Relaxed structures from a DFT study of Ru on Zr's site in ZrO2 (P21/c)

They can include metastable forms and reference structures, such as a clean host or a free molecule. Learned potentials proposed many of the starting structures, and made any amorphous part.

A periodic cell (O96RuZr47, charge +2, net moment 2 μB), relaxed in HSE06:
144
Lattice="-4.2917 -10.4497 -5.2508 4.2917 -10.4497 5.2508 -11.1685 5.2249 5.2802" pbc="T T T"
Zr -3.38 -10.31 -3.73
O -4.935 -9.108 -2.797
O -4.501 -6.552 -2.488
O -4.514 -11.785 -2.406
O -7.749 -9.519 -1.866
O -2.58 -4.234 -1.881
O -2.602 -14.786 -1.833
O -2.616 -9.563 -1.839
Zr -6.07 -10.665 -1.497
Zr -6.076 -5.469 -1.502
Zr -3.802 -13.299 -1.062
Zr -8.966 -8.062 -1.086
Zr -3.804 -8.071 -1.114
O -2.13 -17.393 -0.775
O -2.098 -12.18 -0.773
O -7.27 -12.133 -0.755
O -7.266 -6.935 -0.76
O -2.121 -6.904 -0.776
O -12.432 -6.92 -0.741
O -0.248 -19.917 -0.274
O -5.374 -14.425 -0.094
O -0.211 -14.44 -0.12
O -10.518 -9.178 -0.108
O -5.358 -9.175 -0.127
O -0.251 -9.181 -0.133
O -10.547 -3.96 -0.103
O -0.241 -3.99 -0.102
O -5.363 -3.943 -0.142
O -10.08 -6.502 0.138
O -4.933 -6.48 0.143
O -4.927 -11.728 0.175
O -3.003 -3.457 0.688
O -3.035 -13.979 0.813
O -8.18 -8.764 0.79
O -3.028 -8.736 0.788
O -13.423 -3.534 0.793
O -8.195 -3.517 0.795
Zr -1.375 -18.069 1.122
Zr -6.488 -12.835 1.126
Zr -1.345 -12.847 1.101
Zr -11.622 -7.635 1.123
Zr -6.486 -7.611 1.124
Zr -1.352 -7.592 1.103
Zr -11.682 -2.401 1.114
Zr -6.506 -2.377 1.116
Zr -1.263 -2.404 1.203
Zr 0.838 -10.217 1.427
Zr 0.899 -15.47 1.52
Zr -9.386 -10.24 1.538
Zr -4.236 -10.223 1.538
Zr -9.401 -5.005 1.54
Zr -4.229 -4.967 1.509
Zr 0.922 -5.023 1.533
Zr -4.237 0.208 1.537
Zr -4.26 -15.45 1.56
O -2.495 -11.334 1.848
O -2.542 -6.1 1.837
O -2.526 -0.922 1.84
O -2.562 -16.623 1.865
O -7.696 -11.376 1.876
O -12.818 -6.148 1.884
O -7.693 -6.134 1.861
O -7.703 -0.901 1.853
O -5.815 -14.333 2.525
O -0.66 -14.325 2.515
O -10.957 -9.136 2.525
O -5.795 -9.107 2.52
O -0.545 -9.091 2.539
O -10.973 -3.879 2.519
O -5.8 -3.873 2.49
O -0.635 -3.871 2.535
O -5.808 1.341 2.514
O -5.379 -17.012 2.759
O -10.519 -11.835 2.762
O -5.352 -11.789 2.783
O -0.143 -11.766 2.76
O -10.497 -6.584 2.769
O -5.352 -6.549 2.781
O -0.236 -6.54 2.765
O -10.539 -1.319 2.777
O -5.362 -1.33 2.751
O 1.9 -9.463 3.314
O -8.631 -14.752 3.388
O -3.478 -14.776 3.422
O -8.621 -9.551 3.426
O -3.447 -9.523 3.414
O -8.632 -4.314 3.417
O -3.448 -4.26 3.366
O -8.631 0.91 3.431
Zr -12.069 -10.695 3.746
Zr -1.769 -10.669 3.745
Zr -12.083 -5.46 3.735
Zr -6.931 -5.443 3.738
Zr -1.799 -5.427 3.738
Zr -6.934 -0.204 3.741
Zr -6.933 -15.904 3.75
Zr -6.93 -10.693 3.754
Zr -12.083 -0.216 3.763
Zr 0.418 -13.31 4.124
Zr -4.681 -2.813 4.149
Zr -9.848 -13.334 4.161
Zr -4.684 -13.286 4.174
Zr -9.826 -8.08 4.155
Zr -4.677 -8.059 4.162
Zr 0.419 -7.965 4.207
Zr -9.839 -2.826 4.153
Zr -9.839 2.398 4.258
O 2.415 -11.867 4.395
O -8.154 -12.18 4.488
O -2.96 -12.154 4.473
O -8.134 -6.924 4.499
O -2.982 -6.907 4.49
O -8.14 -1.704 4.48
O -1.098 -9.175 5.139
O -6.23 -3.951 5.123
O -6.257 -9.176 5.155
O -10.974 -11.796 5.407
O -5.817 -11.726 5.406
O -0.607 -11.724 5.365
O -10.942 -6.498 5.392
O -5.804 -6.51 5.446
O -0.626 -6.523 5.385
O -10.945 -1.292 5.412
O -5.799 -1.27 5.383
O -10.786 3.718 5.65
O -3.91 -8.753 6.039
O 1.263 -8.792 5.967
O -9.058 -8.745 6.047
O -9.069 -3.547 6.027
O -3.894 -3.537 6.019
O -9.001 1.625 6.043
Zr -7.362 -7.66 6.346
Zr -7.371 -2.387 6.341
Zr -2.227 -7.631 6.38
Zr -5.112 -10.222 6.813
Zr -5.091 -4.981 6.769
O -8.575 -11.352 7.121
O -3.448 -6.165 7.131
O -8.578 -6.108 7.12
O -8.574 -0.948 7.134
O -6.747 -3.924 7.741
O -6.648 -9.027 7.796
O -6.374 -6.401 8.161
Ru -7.895 -5.364 8.788

A periodic cell (O96RuZr47, charge +1, net moment 3 μB), relaxed in HSE06:
144
Lattice="-4.2917 -10.4497 -5.2508 4.2917 -10.4497 5.2508 -11.1685 5.2249 5.2802" pbc="T T T"
Zr -3.409 -10.177 -3.724
O -4.978 -8.869 -2.866
O -4.519 -11.732 -2.494
O -4.328 -6.369 -2.288
O -2.617 -14.789 -1.823
O -7.782 -9.547 -1.84
O -2.676 -9.541 -1.845
O -2.56 -4.259 -1.844
Zr -6.093 -10.669 -1.5
Zr -5.996 -5.477 -1.483
Zr -3.82 -13.272 -1.095
Zr -8.963 -8.055 -1.08
Zr -3.813 -7.99 -1.104
O -2.108 -17.437 -0.775
O -2.116 -12.164 -0.79
O -7.26 -12.148 -0.765
O -12.412 -6.931 -0.762
O -7.252 -6.937 -0.772
O -2.072 -6.929 -0.774
O -5.368 -9.186 -0.155
O -0.329 -19.577 -0.133
O -5.364 -14.424 -0.107
O -0.208 -14.433 -0.114
O -10.535 -9.177 -0.094
O -0.233 -9.178 -0.133
O -10.528 -3.956 -0.125
O -5.36 -3.978 -0.105
O -0.22 -3.927 -0.123
O -4.925 -11.737 0.141
O -10.082 -6.496 0.144
O 0.123 -17.022 0.228
O -4.942 -6.512 0.201
O -3.016 -14.016 0.769
O -8.194 -8.756 0.793
O -3.048 -8.722 0.797
O -8.184 -3.555 0.766
O -13.366 -3.518 0.784
O -3.04 -3.5 0.806
Ru -1.44 -18.164 0.883
Zr -6.487 -12.844 1.126
Zr -1.333 -12.843 1.109
Zr -11.654 -7.601 1.132
Zr -6.502 -7.618 1.131
Zr -1.342 -7.603 1.092
Zr -11.643 -2.381 1.119
Zr -6.505 -2.408 1.117
Zr -1.335 -2.369 1.1
Zr -4.225 -15.476 1.51
Zr -4.234 -10.218 1.515
Zr 0.897 -10.232 1.513
Zr -9.405 -5.008 1.548
Zr 0.913 -4.991 1.523
Zr 0.891 -15.473 1.576
Zr -9.396 -10.223 1.553
Zr -4.24 -4.995 1.552
Zr -4.28 0.173 1.568
O -2.376 -16.766 1.776
O -2.543 -11.368 1.843
O -2.528 -6.107 1.85
O -2.545 -0.879 1.846
O -7.695 -11.363 1.863
O -12.869 -6.103 1.859
O -7.704 -6.142 1.874
O -7.688 -0.918 1.861
O -5.774 -14.361 2.492
O -0.656 -14.303 2.515
O -10.975 -9.112 2.542
O -5.798 -9.117 2.503
O -0.678 -9.107 2.501
O -10.975 -3.88 2.514
O -5.808 -3.873 2.529
O -0.64 -3.853 2.511
O -5.819 1.339 2.518
O -5.34 -17.023 2.756
O -10.518 -11.775 2.821
O -5.362 -11.815 2.765
O -0.207 -11.778 2.761
O -10.534 -6.564 2.777
O -5.364 -6.565 2.791
O -0.204 -6.569 2.755
O -10.502 -1.341 2.769
O -5.347 -1.328 2.774
O -3.433 -14.829 3.349
O -8.626 -14.765 3.431
O -3.474 -9.559 3.422
O -8.617 -9.534 3.423
O 1.656 -9.534 3.403
O -8.629 -4.308 3.421
O -3.473 -4.318 3.439
O -8.628 0.905 3.436
Zr -6.92 -15.902 3.742
Zr -6.913 -10.678 3.742
Zr -1.785 -10.696 3.733
Zr -12.104 -5.44 3.742
Zr -1.775 -5.442 3.737
Zr -12.066 -10.635 3.761
Zr -6.927 -5.45 3.756
Zr -12.059 -0.204 3.751
Zr -6.933 -0.216 3.762
Zr -4.655 -13.326 4.137
Zr 0.403 -8.083 4.103
Zr -9.823 -13.281 4.174
Zr 0.484 -13.283 4.159
Zr -9.82 -8.063 4.19
Zr -4.671 -8.063 4.166
Zr -9.832 -2.832 4.172
Zr -4.684 -2.837 4.184
Zr -9.825 2.401 4.171
O -2.966 -12.192 4.464
O -8.15 -12.136 4.496
O 2.17 -12.134 4.481
O -8.13 -6.924 4.499
O -2.946 -6.946 4.477
O -8.125 -1.705 4.501
O -6.231 -9.184 5.14
O -1.049 -9.2 5.147
O -6.242 -3.958 5.157
O -5.788 -11.734 5.387
O -0.655 -11.738 5.398
O -10.958 -6.5 5.404
O -5.788 -6.501 5.404
O -0.604 -6.523 5.384
O -10.926 -1.252 5.409
O -5.795 -1.275 5.416
O -10.949 4.005 5.396
O 1.294 -8.744 6.032
O -3.893 -8.75 6.05
O -9.058 -8.744 6.062
O -9.065 -3.519 6.061
O -3.901 -3.521 6.055
O -9.06 1.718 6.072
Zr -7.36 -7.627 6.376
Zr -2.203 -7.618 6.376
Zr -7.368 -2.39 6.387
Zr -5.102 -10.236 6.79
Zr -5.111 -5.007 6.797
O -8.545 -11.353 7.124
O -8.567 -6.129 7.12
O -3.397 -6.133 7.109
O -8.561 -0.91 7.148
O -6.653 -9.109 7.771
O -6.668 -3.877 7.785
O -6.23 -6.566 8.026
Zr -7.81 -5.452 8.985

A periodic cell (O96RuZr47, net moment 2 μB), relaxed in HSE06:
144
Lattice="-4.2917 -10.4497 -5.2508 4.2917 -10.4497 5.2508 -11.1685 5.2249 5.2802" pbc="T T T"
Zr -3.395 -10.274 -3.742
O -4.947 -9.105 -2.751
O -4.489 -6.563 -2.493
O -4.513 -11.773 -2.446
O -2.596 -4.31 -1.855
O -2.611 -14.781 -1.834
O -2.616 -9.559 -1.835
O -7.769 -9.539 -1.83
Zr -6.07 -10.67 -1.501
Zr -6.044 -5.438 -1.512
Zr -3.817 -13.289 -1.094
Zr -8.96 -8.055 -1.085
Zr -3.807 -8.07 -1.106
O -2.11 -17.398 -0.788
O -7.271 -12.155 -0.761
O -2.103 -12.174 -0.786
O -12.406 -6.941 -0.765
O -7.253 -6.926 -0.771
O -2.106 -6.934 -0.787
O -0.246 -19.753 -0.161
O -5.379 -14.412 -0.113
O -0.218 -14.424 -0.13
O -10.516 -9.181 -0.111
O -5.372 -9.176 -0.114
O -0.24 -9.185 -0.129
O -10.536 -3.961 -0.109
O -0.221 -3.986 -0.125
O -5.348 -3.932 -0.133
O -10.074 -6.496 0.141
O -4.924 -6.48 0.138
O -4.935 -11.724 0.157
O -3.013 -3.477 0.744
O -3.045 -13.967 0.797
O -8.189 -8.743 0.803
O -3.044 -8.735 0.796
O -13.378 -3.528 0.809
O -8.192 -3.52 0.797
Zr -1.344 -18.092 1.105
Zr -6.496 -12.846 1.121
Zr -1.343 -12.846 1.104
Zr -11.638 -7.627 1.119
Zr -6.484 -7.608 1.117
Zr -1.346 -7.602 1.102
Zr -11.665 -2.398 1.114
Zr -6.483 -2.389 1.104
Zr -1.297 -2.339 1.094
Zr -4.236 -15.458 1.541
Zr 0.904 -15.465 1.521
Zr -9.392 -10.235 1.539
Zr -4.247 -10.226 1.539
Zr 0.86 -10.222 1.488
Zr -9.398 -5.005 1.543
Zr -4.23 -4.966 1.508
Zr 0.909 -4.997 1.522
Zr -4.242 0.221 1.535
O -2.527 -16.585 1.846
O -2.53 -11.347 1.844
O -2.534 -6.104 1.83
O -7.69 -0.903 1.848
O -7.692 -11.361 1.862
O -12.814 -6.129 1.869
O -7.692 -6.131 1.862
O -2.537 -0.892 1.852
O -5.807 -14.338 2.516
O -0.637 -14.317 2.5
O -10.957 -9.126 2.522
O -5.806 -9.106 2.519
O -0.624 -9.095 2.512
O -10.962 -3.884 2.521
O -5.805 -3.879 2.502
O -0.641 -3.863 2.503
O -5.811 1.345 2.511
O -0.196 -11.768 2.749
O -5.366 -17.014 2.759
O -10.517 -11.826 2.767
O -5.361 -11.795 2.776
O -10.496 -6.58 2.776
O -5.356 -6.559 2.774
O -0.218 -6.557 2.759
O -10.517 -1.34 2.774
O -5.359 -1.339 2.758
O -8.641 -14.771 3.414
O -3.468 -14.772 3.42
O -8.628 -9.554 3.432
O -3.47 -9.541 3.421
O 1.721 -9.537 3.41
O -8.629 -4.323 3.429
O -3.466 -4.295 3.396
O -8.631 0.906 3.429
Zr -6.929 -15.904 3.744
Zr -12.074 -10.688 3.747
Zr -1.772 -10.673 3.74
Zr -12.083 -5.457 3.741
Zr -6.926 -5.453 3.746
Zr -1.777 -5.433 3.727
Zr -6.934 -0.21 3.737
Zr -6.934 -10.692 3.757
Zr -12.071 -0.226 3.756
Zr 0.549 -13.24 4.132
Zr -9.87 -13.337 4.187
Zr -4.677 -13.29 4.168
Zr -9.825 -8.072 4.169
Zr -4.68 -8.061 4.165
Zr 0.462 -8.028 4.173
Zr -9.836 -2.837 4.167
Zr -4.682 -2.829 4.162
Zr -9.859 2.419 4.211
O 2.298 -12.076 4.41
O -8.141 -12.177 4.486
O -2.969 -12.157 4.474
O -8.125 -6.934 4.501
O -2.973 -6.921 4.474
O -8.132 -1.711 4.481
O -1.096 -9.174 5.13
O -6.24 -3.962 5.141
O -6.247 -9.184 5.152
O -10.954 -11.758 5.404
O -5.799 -11.728 5.4
O -0.623 -11.709 5.375
O -10.945 -6.499 5.401
O -5.795 -6.51 5.427
O -0.628 -6.504 5.381
O -10.941 -1.286 5.408
O -5.798 -1.272 5.39
O -10.784 3.794 5.576
O -3.905 -8.743 6.045
O 1.227 -8.728 6.04
O -3.914 -3.528 6.048
O -9.061 -8.747 6.059
O -9.073 -3.53 6.054
O -9.016 1.659 6.053
Zr -7.36 -7.636 6.388
Zr -2.207 -7.619 6.364
Zr -7.373 -2.384 6.36
Zr -5.103 -10.226 6.804
Zr -5.117 -5.007 6.8
O -8.556 -11.355 7.112
O -8.6 -6.145 7.116
O -3.424 -6.144 7.112
O -8.565 -0.921 7.122
O -6.661 -9.084 7.78
O -6.747 -3.903 7.77
O -6.307 -6.501 8.095
Ru -7.873 -5.347 8.773

A periodic cell (O96RuZr47, charge -1, net moment 1 μB), relaxed in HSE06:
144
Lattice="-4.2917 -10.4497 -5.2508 4.2917 -10.4497 5.2508 -11.1685 5.2249 5.2802" pbc="T T T"
Zr -3.396 -10.26 -3.746
O -4.95 -9.108 -2.736
O -4.51 -11.772 -2.459
O -4.487 -6.571 -2.496
O -2.611 -14.772 -1.836
O -2.613 -9.555 -1.835
O -7.773 -9.542 -1.821
O -2.608 -4.331 -1.843
Zr -6.067 -10.67 -1.504
Zr -6.039 -5.434 -1.518
Zr -3.819 -13.284 -1.101
Zr -8.96 -8.053 -1.083
Zr -3.808 -8.069 -1.103
O -2.104 -17.387 -0.783
O -7.269 -12.157 -0.764
O -2.105 -12.166 -0.786
O -12.394 -6.945 -0.772
O -7.251 -6.927 -0.773
O -2.102 -6.942 -0.79
O -0.228 -19.686 -0.115
O -5.38 -14.401 -0.119
O -0.221 -14.413 -0.13
O -10.517 -9.181 -0.109
O -5.378 -9.175 -0.11
O -0.231 -9.181 -0.126
O -10.528 -3.96 -0.109
O -0.22 -3.977 -0.13
O -5.36 -3.938 -0.121
O -10.07 -6.495 0.146
O -4.92 -6.484 0.133
O -4.936 -11.72 0.151
O -3.046 -13.963 0.793
O -8.192 -8.736 0.809
O -3.051 -8.735 0.798
O -13.351 -3.534 0.81
O -8.194 -3.515 0.803
O -3.025 -3.492 0.774
Zr -1.331 -18.094 1.098
Zr -6.5 -12.847 1.12
Zr -1.339 -12.843 1.107
Zr -11.644 -7.622 1.12
Zr -6.484 -7.608 1.114
Zr -1.343 -7.607 1.103
Zr -11.659 -2.395 1.115
Zr -6.481 -2.39 1.107
Zr -1.314 -2.332 1.07
Zr -4.231 -15.458 1.536
Zr 0.907 -15.457 1.523
Zr -9.396 -10.23 1.546
Zr -4.249 -10.227 1.541
Zr 0.884 -10.217 1.527
Zr -9.397 -5.003 1.545
Zr -4.234 -4.975 1.515
Zr 0.909 -4.989 1.519
Zr -4.241 0.227 1.533
O -2.524 -16.574 1.845
O -2.542 -11.353 1.845
O -2.533 -6.108 1.831
O -7.689 -0.897 1.847
O -7.69 -11.351 1.859
O -12.815 -6.125 1.869
O -7.689 -6.127 1.859
O -2.542 -0.888 1.861
O -5.801 -14.334 2.514
O -0.643 -14.326 2.495
O -10.956 -9.112 2.523
O -5.81 -9.104 2.519
O -0.674 -9.101 2.497
O -10.958 -3.883 2.524
O -5.806 -3.88 2.509
O -0.643 -3.866 2.5
O -5.81 1.348 2.511
O -0.211 -11.778 2.749
O -5.354 -17.015 2.765
O -10.512 -11.801 2.775
O -5.363 -11.794 2.775
O -10.495 -6.571 2.781
O -5.355 -6.563 2.763
O -0.211 -6.563 2.754
O -10.511 -1.342 2.775
O -5.362 -1.341 2.764
O -8.628 -14.773 3.423
O -3.467 -14.771 3.425
O -3.48 -9.551 3.427
O -8.628 -9.55 3.438
O 1.642 -9.532 3.409
O -8.626 -4.323 3.431
O -3.473 -4.31 3.412
O -8.634 0.909 3.428
Zr -6.925 -15.901 3.741
Zr -1.769 -10.671 3.738
Zr -12.078 -5.452 3.749
Zr -6.921 -5.451 3.746
Zr -1.768 -5.437 3.727
Zr -6.935 -0.21 3.739
Zr -12.074 -10.682 3.753
Zr -6.934 -10.688 3.758
Zr -12.07 -0.224 3.755
Zr 0.56 -13.232 4.15
Zr -9.871 -13.339 4.186
Zr -4.674 -13.287 4.167
Zr -9.823 -8.062 4.179
Zr -4.68 -8.059 4.165
Zr 0.481 -8.059 4.155
Zr -9.831 -2.837 4.173
Zr -4.679 -2.834 4.17
Zr -9.864 2.435 4.189
O 2.237 -12.116 4.445
O -8.135 -12.173 4.486
O -2.97 -12.158 4.475
O -8.12 -6.933 4.498
O -2.967 -6.932 4.464
O -8.127 -1.708 4.48
O -1.097 -9.174 5.132
O -6.241 -3.961 5.142
O -6.242 -9.185 5.151
O -10.943 -11.737 5.406
O -5.793 -11.725 5.399
O -0.635 -11.708 5.384
O -10.944 -6.497 5.407
O -5.787 -6.503 5.396
O -0.638 -6.485 5.386
O -10.94 -1.279 5.406
O -5.795 -1.269 5.396
O -10.8 3.826 5.538
O -9.06 -8.741 6.067
O -3.908 -8.733 6.05
O 1.226 -8.718 6.056
O -9.063 -3.522 6.054
O -3.914 -3.516 6.055
O -9.023 1.674 6.056
Zr -7.348 -7.616 6.398
Zr -2.199 -7.611 6.36
Zr -7.363 -2.382 6.373
Zr -5.104 -10.222 6.804
Zr -5.128 -5.017 6.812
O -8.551 -11.355 7.112
O -8.577 -6.143 7.113
O -3.396 -6.123 7.099
O -8.56 -0.912 7.122
O -6.675 -9.1 7.78
O -6.704 -3.868 7.766
O -6.203 -6.541 8.023
Ru -7.833 -5.351 8.789

A periodic cell (O96RuZr47, charge -1, net moment 1 μB), relaxed in HSE06:
144
Lattice="-4.2917 -10.4497 -5.2508 4.2917 -10.4497 5.2508 -11.1685 5.2249 5.2802" pbc="T T T"
Zr -3.399 -10.26 -3.747
O -4.953 -9.108 -2.738
O -4.513 -11.772 -2.461
O -4.49 -6.571 -2.498
O -2.614 -14.772 -1.837
O -2.616 -9.555 -1.836
O -7.776 -9.543 -1.823
O -2.611 -4.332 -1.845
Zr -6.07 -10.67 -1.506
Zr -6.042 -5.434 -1.519
Zr -3.822 -13.284 -1.102
Zr -8.963 -8.054 -1.085
Zr -3.811 -8.069 -1.105
O -2.107 -17.387 -0.785
O -7.272 -12.157 -0.766
O -2.108 -12.166 -0.788
O -12.397 -6.945 -0.774
O -7.253 -6.928 -0.775
O -2.105 -6.942 -0.792
O -0.231 -19.686 -0.116
O -5.383 -14.401 -0.121
O -0.224 -14.413 -0.131
O -10.52 -9.182 -0.111
O -5.381 -9.176 -0.112
O -0.234 -9.181 -0.128
O -10.531 -3.96 -0.111
O -0.224 -3.977 -0.131
O -5.363 -3.939 -0.122
O -4.938 -11.72 0.149
O -10.074 -6.495 0.144
O -4.923 -6.484 0.132
O -3.049 -13.963 0.792
O -8.195 -8.736 0.807
O -3.054 -8.735 0.796
O -13.354 -3.534 0.808
O -8.197 -3.515 0.801
O -3.028 -3.492 0.772
Zr -1.334 -18.094 1.096
Zr -6.503 -12.847 1.118
Zr -1.342 -12.843 1.105
Zr -11.647 -7.622 1.118
Zr -6.487 -7.608 1.112
Zr -1.346 -7.607 1.101
Zr -11.661 -2.395 1.113
Zr -6.484 -2.39 1.105
Zr -1.316 -2.333 1.068
Zr -4.234 -15.458 1.535
Zr 0.904 -15.457 1.521
Zr -9.399 -10.23 1.544
Zr -4.252 -10.227 1.539
Zr 0.881 -10.217 1.525
Zr -9.4 -5.004 1.544
Zr -4.237 -4.975 1.513
Zr 0.906 -4.99 1.517
Zr -4.244 0.227 1.532
O -2.526 -16.574 1.843
O -2.545 -11.353 1.843
O -2.536 -6.108 1.83
O -7.692 -0.897 1.845
O -7.693 -11.351 1.858
O -12.818 -6.126 1.867
O -7.692 -6.127 1.857
O -2.545 -0.888 1.859
O -5.804 -14.334 2.512
O -0.646 -14.326 2.493
O -10.959 -9.112 2.522
O -5.813 -9.104 2.517
O -0.677 -9.101 2.496
O -10.961 -3.883 2.522
O -5.809 -3.88 2.508
O -0.646 -3.866 2.498
O -5.813 1.348 2.51
O -0.214 -11.779 2.747
O -5.357 -17.015 2.763
O -10.516 -11.801 2.773
O -5.366 -11.795 2.773
O -10.498 -6.571 2.779
O -5.358 -6.563 2.761
O -0.214 -6.564 2.752
O -10.514 -1.342 2.773
O -5.365 -1.341 2.763
O -8.631 -14.773 3.422
O -3.47 -14.771 3.424
O -3.484 -9.551 3.426
O -8.632 -9.55 3.436
O 1.639 -9.532 3.407
O -8.629 -4.323 3.43
O -3.476 -4.31 3.41
O -8.637 0.909 3.427
Zr -6.928 -15.901 3.739
Zr -1.772 -10.671 3.736
Zr -12.081 -5.453 3.747
Zr -6.924 -5.452 3.744
Zr -1.771 -5.437 3.725
Zr -6.938 -0.21 3.737
Zr -12.077 -10.682 3.752
Zr -6.937 -10.688 3.756
Zr -12.073 -0.225 3.753
Zr 0.557 -13.232 4.148
Zr -9.874 -13.339 4.185
Zr -4.677 -13.288 4.165
Zr -9.826 -8.062 4.177
Zr -4.683 -8.06 4.163
Zr 0.478 -8.059 4.154
Zr -9.834 -2.837 4.171
Zr -4.682 -2.834 4.168
Zr -9.867 2.434 4.187
O 2.234 -12.116 4.443
O -8.138 -12.173 4.484
O -2.972 -12.159 4.473
O -8.123 -6.934 4.496
O -2.97 -6.932 4.462
O -8.13 -1.708 4.478
O -6.245 -9.185 5.15
O -1.1 -9.175 5.13
O -6.244 -3.961 5.141
O -10.946 -11.737 5.404
O -5.796 -11.725 5.397
O -0.638 -11.708 5.382
O -10.947 -6.498 5.406
O -5.79 -6.503 5.394
O -0.641 -6.485 5.384
O -10.943 -1.279 5.405
O -5.798 -1.27 5.394
O -10.803 3.826 5.537
O -3.911 -8.733 6.048
O -9.063 -8.741 6.066
O 1.223 -8.718 6.054
O -9.066 -3.522 6.053
O -3.917 -3.517 6.054
O -9.026 1.673 6.054
Zr -7.351 -7.616 6.396
Zr -2.202 -7.611 6.359
Zr -7.366 -2.383 6.371
Zr -5.107 -10.222 6.803
Zr -5.131 -5.017 6.81
O -8.554 -11.355 7.11
O -8.579 -6.142 7.111
O -3.399 -6.123 7.097
O -8.563 -0.912 7.121
O -6.678 -9.101 7.778
O -6.707 -3.868 7.764
O -6.206 -6.542 8.021
Ru -7.836 -5.351 8.787

A periodic cell (O96RuZr47, charge -2), relaxed in HSE06:
144
Lattice="-4.2917 -10.4497 -5.2508 4.2917 -10.4497 5.2508 -11.1685 5.2249 5.2802" pbc="T T T"
Zr -3.393 -10.27 -3.739
O -4.953 -9.12 -2.72
O -4.485 -6.587 -2.499
O -4.517 -11.772 -2.438
O -2.613 -14.771 -1.833
O -7.783 -9.56 -1.807
O -2.606 -9.562 -1.828
O -2.613 -4.358 -1.839
Zr -6.069 -10.677 -1.497
Zr -6.034 -5.442 -1.523
Zr -3.82 -13.285 -1.098
Zr -8.96 -8.058 -1.079
Zr -3.806 -8.081 -1.1
O -2.102 -17.391 -0.778
O -7.268 -12.173 -0.768
O -2.11 -12.164 -0.78
O -12.384 -6.952 -0.77
O -2.098 -6.96 -0.79
O -7.242 -6.943 -0.781
O -0.205 -19.667 -0.075
O -5.381 -14.401 -0.12
O -0.226 -14.419 -0.126
O -10.512 -9.19 -0.104
O -5.382 -9.184 -0.104
O -0.214 -9.189 -0.111
O -10.52 -3.97 -0.106
O -0.22 -3.99 -0.13
O -5.366 -3.949 -0.117
O -4.915 -6.492 0.128
O -4.941 -11.725 0.161
O -10.064 -6.502 0.151
O -3.047 -13.963 0.798
O -8.193 -8.732 0.819
O -3.06 -8.742 0.804
O -13.323 -3.56 0.81
O -8.197 -3.509 0.816
O -3.03 -3.503 0.782
Zr -1.321 -18.115 1.093
Zr -6.505 -12.861 1.12
Zr -1.328 -12.84 1.107
Zr -11.645 -7.626 1.123
Zr -6.48 -7.615 1.112
Zr -1.338 -7.624 1.11
Zr -11.655 -2.407 1.117
Zr -6.474 -2.395 1.105
Zr -1.314 -2.329 1.055
Zr -4.224 -15.46 1.54
Zr 0.91 -15.467 1.521
Zr -4.251 -10.237 1.548
Zr -9.395 -5.011 1.549
Zr -4.235 -4.985 1.513
Zr 0.91 -4.989 1.518
Zr -4.241 0.227 1.535
Zr -9.396 -10.234 1.553
Zr 0.951 -10.215 1.573
O -2.516 -16.569 1.842
O -7.673 -6.114 1.838
O -2.533 -6.116 1.83
O -7.681 -0.894 1.842
O -7.686 -11.355 1.854
O -2.545 -11.363 1.851
O -12.8 -6.132 1.882
O -2.539 -0.884 1.854
O -5.795 -14.338 2.517
O -0.641 -14.335 2.493
O -10.952 -9.106 2.53
O -5.812 -9.11 2.519
O -0.731 -9.101 2.506
O -10.952 -3.889 2.532
O -5.804 -3.886 2.509
O -0.644 -3.867 2.499
O -5.813 1.348 2.52
O -5.349 -17.021 2.772
O -10.507 -11.783 2.782
O -5.365 -11.803 2.781
O -0.205 -11.786 2.751
O -10.481 -6.571 2.785
O -5.348 -6.573 2.754
O -0.211 -6.561 2.753
O -10.504 -1.353 2.779
O -5.361 -1.348 2.765
O -8.626 -14.784 3.429
O -3.467 -14.782 3.436
O -8.631 -9.571 3.437
O -3.491 -9.57 3.439
O 1.563 -9.515 3.446
O -8.627 -4.342 3.445
O -3.476 -4.323 3.415
O -8.633 0.905 3.429
Zr -6.925 -15.906 3.741
Zr -1.756 -10.667 3.734
Zr -6.918 -5.466 3.744
Zr -1.768 -5.439 3.725
Zr -6.935 -0.21 3.738
Zr -12.076 -10.687 3.761
Zr -6.937 -10.701 3.761
Zr -12.063 -5.459 3.764
Zr -12.066 -0.237 3.757
Zr -9.88 -13.356 4.193
Zr -4.668 -13.29 4.172
Zr 0.571 -13.24 4.152
Zr -9.819 -8.067 4.182
Zr -4.678 -8.067 4.163
Zr 0.46 -8.055 4.163
Zr -9.826 -2.844 4.182
Zr -4.682 -2.847 4.173
Zr -9.873 2.442 4.188
O 2.243 -12.163 4.427
O -8.085 -6.99 4.444
O -8.131 -12.186 4.487
O -2.962 -12.169 4.474
O -2.961 -6.946 4.457
O -8.12 -1.711 4.47
O -6.232 -9.205 5.149
O -1.11 -9.178 5.149
O -6.244 -3.972 5.135
O -10.937 -11.739 5.406
O -5.789 -11.737 5.403
O -0.629 -11.71 5.384
O -10.947 -6.509 5.404
O -5.781 -6.508 5.377
O -0.65 -6.475 5.395
O -10.935 -1.287 5.409
O -5.787 -1.273 5.396
O -10.754 3.773 5.605
O -9.049 -8.777 6.053
O -3.915 -8.727 6.059
O 1.212 -8.703 6.085
O -9.052 -3.502 6.066
O -3.916 -3.525 6.056
O -9.004 1.652 6.055
Zr -7.33 -7.638 6.392
Zr -2.204 -7.609 6.367
Zr -7.35 -2.373 6.378
Zr -5.102 -10.229 6.809
Zr -5.15 -5.03 6.825
O -8.588 -6.198 6.973
O -8.55 -11.375 7.115
O -3.381 -6.111 7.093
O -8.557 -0.909 7.127
O -6.673 -3.822 7.741
O -6.685 -9.129 7.782
O -6.132 -6.59 7.992
Ru -7.864 -5.348 8.688
